Relaxed structures from a DFT study of OH on Te's site in free-standing monolayer 2H-MoTe2

They can include metastable forms and reference structures, such as a clean host or a free molecule. Learned potentials proposed many of the starting structures, and made any amorphous part.

A slab (HMo81OTe161, charge -2, net moment 1 μB), relaxed in r2SCAN+rVV10:
244
Lattice="31.8562 0 0 -15.9281 27.5883 0 0 0 20" pbc="T T F"
Te -0.003 2.044 7.786
Te 28.336 2.103 8.244
Te -1.811 5.062 8.243
Te 1.816 5.081 8.238
Te 5.333 5.124 8.24
Te 26.527 5.12 8.243
Te -0.001 8.165 8.223
Te 3.545 8.186 8.249
Te 12.38 23.491 8.249
Te 15.926 23.474 8.24
Te 14.203 26.54 8.236
Te -10.638 26.577 8.225
Te 10.626 26.572 8.224
Te 7.089 2.045 8.252
Te 10.625 2.04 8.289
Te 14.16 2.039 8.307
Te 17.697 2.04 8.307
Te 21.233 2.041 8.29
Te 24.769 2.045 8.251
Te 3.508 2.118 8.257
Te 8.856 5.102 8.296
Te 12.39 5.105 8.308
Te 15.929 5.106 8.311
Te 19.467 5.106 8.306
Te 23.004 5.104 8.296
Te -3.544 8.18 8.251
Te 7.078 8.178 8.299
Te 10.617 8.173 8.306
Te 14.158 8.172 8.315
Te 17.699 8.172 8.315
Te 21.24 8.173 8.306
Te 24.78 8.179 8.296
Te -5.309 11.244 8.29
Te -1.771 11.237 8.282
Te 1.77 11.239 8.282
Te 5.309 11.246 8.289
Te 8.847 11.242 8.306
Te 12.386 11.24 8.315
Te 15.928 11.24 8.315
Te 19.47 11.24 8.315
Te 23.01 11.242 8.306
Te -7.076 14.308 8.307
Te -3.538 14.308 8.298
Te -0.001 14.309 8.29
Te 3.538 14.309 8.297
Te 7.076 14.309 8.306
Te 10.616 14.307 8.31
Te 14.157 14.307 8.315
Te 17.699 14.307 8.315
Te 21.241 14.306 8.311
Te -8.844 17.371 8.307
Te -5.307 17.373 8.304
Te -1.77 17.373 8.303
Te 1.768 17.373 8.302
Te 5.306 17.372 8.303
Te 8.845 17.371 8.306
Te 12.385 17.371 8.306
Te 15.929 17.373 8.306
Te 19.472 17.371 8.308
Te -10.612 20.432 8.289
Te -7.077 20.437 8.299
Te -3.539 20.437 8.304
Te -0.001 20.436 8.304
Te 3.536 20.436 8.302
Te 7.075 20.436 8.297
Te 10.613 20.433 8.29
Te 14.154 20.436 8.299
Te 17.708 20.433 8.296
Te -12.384 23.491 8.252
Te -8.856 23.506 8.286
Te -5.31 23.501 8.291
Te -1.771 23.5 8.304
Te 1.767 23.5 8.303
Te 5.306 23.5 8.291
Te 8.85 23.502 8.282
Te -14.239 26.557 8.257
Te -7.087 26.57 8.286
Te -3.54 26.564 8.299
Te -0.001 26.563 8.304
Te 3.537 26.564 8.298
Te 7.08 26.569 8.282
Mo -0.046 0.336 9.894
Mo -1.475 2.894 9.892
Mo 1.456 2.934 9.895
Mo 3.513 0.016 9.983
Mo 28.335 0.006 9.981
Mo 5.36 3.11 10.041
Mo 26.504 3.105 10.039
Mo 0.004 6.112 9.981
Mo 28.261 6.148 10.039
Mo 3.604 6.157 10.038
Mo -1.761 9.17 10.05
Mo 1.76 9.171 10.05
Mo 10.635 24.544 10.05
Mo 14.166 24.456 10.038
Mo 17.686 24.457 10.041
Mo 7.044 0.007 10.052
Mo 10.615 0.001 10.084
Mo 21.239 0 10.083
Mo 24.803 0.006 10.05
Mo 8.85 3.042 10.078
Mo 23.014 3.044 10.077
Mo 12.386 3.056 10.097
Mo 15.928 3.061 10.102
Mo 19.471 3.058 10.096
Mo 7.077 6.122 10.077
Mo 10.619 6.128 10.096
Mo 14.16 6.125 10.105
Mo 17.699 6.125 10.104
Mo 21.238 6.127 10.095
Mo 24.784 6.126 10.076
Mo -5.287 9.201 10.077
Mo 5.286 9.204 10.076
Mo 8.848 9.198 10.095
Mo 12.384 9.193 10.105
Mo 15.929 9.195 10.108
Mo 19.473 9.193 10.105
Mo 23.011 9.197 10.095
Mo -7.071 12.262 10.096
Mo -3.538 12.26 10.082
Mo -0.001 12.261 10.073
Mo 3.538 12.262 10.082
Mo 7.072 12.263 10.095
Mo 10.613 12.265 10.104
Mo 14.158 12.262 10.107
Mo 17.699 12.262 10.108
Mo 21.243 12.264 10.104
Mo -8.844 15.329 10.102
Mo -5.304 15.33 10.097
Mo -1.767 15.327 10.091
Mo 1.766 15.327 10.091
Mo 5.303 15.33 10.096
Mo 8.845 15.33 10.101
Mo 12.383 15.33 10.104
Mo 15.928 15.333 10.105
Mo 19.474 15.329 10.105
Mo -10.611 18.399 10.097
Mo -7.073 18.396 10.097
Mo -3.538 18.394 10.097
Mo -0.001 18.394 10.097
Mo 3.537 18.394 10.097
Mo 7.073 18.396 10.096
Mo 10.614 18.398 10.095
Mo 14.156 18.393 10.095
Mo 17.701 18.394 10.096
Mo -12.368 21.469 10.078
Mo -8.852 21.46 10.084
Mo -5.31 21.463 10.092
Mo -1.77 21.457 10.097
Mo 1.768 21.457 10.097
Mo 5.307 21.461 10.091
Mo 8.848 21.459 10.082
Mo 12.37 21.475 10.076
Mo 15.935 21.464 10.076
Mo -7.082 24.525 10.076
Mo -3.544 24.52 10.092
Mo -0.001 24.521 10.097
Mo 3.541 24.521 10.091
Mo 7.079 24.524 10.074
Mo -10.642 24.55 10.052
Mo -1.77 27.582 10.097
Mo 1.77 27.582 10.097
O -0.004 2.044 11.24
Te 3.396 2.097 11.714
Te 28.45 2.079 11.728
Te -1.734 4.976 11.728
Te 1.741 4.997 11.733
Te 14.24 26.648 11.735
Te -14.277 26.665 11.714
Te -0.001 8.096 11.826
Te -10.697 26.612 11.829
Te 10.686 26.607 11.826
Te 7.048 2.037 11.864
Te 10.606 2.036 11.884
Te 14.155 2.036 11.892
Te 17.703 2.037 11.891
Te 21.253 2.036 11.881
Te 24.812 2.036 11.861
Te 5.298 5.106 11.869
Te 8.836 5.092 11.872
Te 12.381 5.1 11.891
Te 15.929 5.102 11.898
Te 19.476 5.101 11.891
Te 23.024 5.094 11.87
Te 26.561 5.101 11.865
Te -3.515 8.148 11.861
Te 3.516 8.154 11.862
Te 7.058 8.167 11.867
Te 10.606 8.167 11.892
Te 14.154 8.17 11.897
Te 17.702 8.17 11.897
Te 21.251 8.167 11.891
Te 24.799 8.168 11.87
Te -5.295 11.23 11.881
Te -1.761 11.207 11.855
Te 1.761 11.208 11.854
Te 5.296 11.232 11.881
Te 8.838 11.237 11.891
Te 12.382 11.239 11.896
Te 15.928 11.24 11.9
Te 19.474 11.238 11.897
Te 23.019 11.236 11.891
Te -7.07 14.304 11.891
Te -3.532 14.296 11.883
Te 0 14.291 11.88
Te 3.532 14.296 11.883
Te 7.071 14.305 11.89
Te 10.613 14.309 11.897
Te 14.156 14.311 11.896
Te 17.7 14.311 11.897
Te 21.244 14.308 11.897
Te -8.844 17.377 11.891
Te -5.307 17.372 11.892
Te -1.769 17.367 11.888
Te 1.768 17.367 11.888
Te 5.306 17.372 11.891
Te 8.845 17.378 11.89
Te 12.385 17.382 11.891
Te 15.928 17.385 11.892
Te 19.472 17.381 11.891
Te -7.084 20.448 11.884
Te -3.544 20.44 11.888
Te -0.001 20.436 11.891
Te 3.542 20.439 11.888
Te 7.083 20.447 11.883
Te -10.618 20.451 11.884
Te 10.619 20.452 11.881
Te 14.154 20.458 11.867
Te 17.706 20.456 11.872
Te -12.398 23.531 11.864
Te -8.877 23.528 11.855
Te -5.325 23.51 11.882
Te -1.775 23.503 11.888
Te 1.773 23.502 11.888
Te 5.321 23.509 11.88
Te 8.872 23.525 11.854
Te 12.394 23.532 11.862
Te 15.925 23.514 11.868
Te -7.117 26.578 11.855
Te -3.553 26.565 11.884
Te 0 26.563 11.892
Te 3.551 26.565 11.883
Te 7.112 26.576 11.855
H -0.003 2.044 12.214
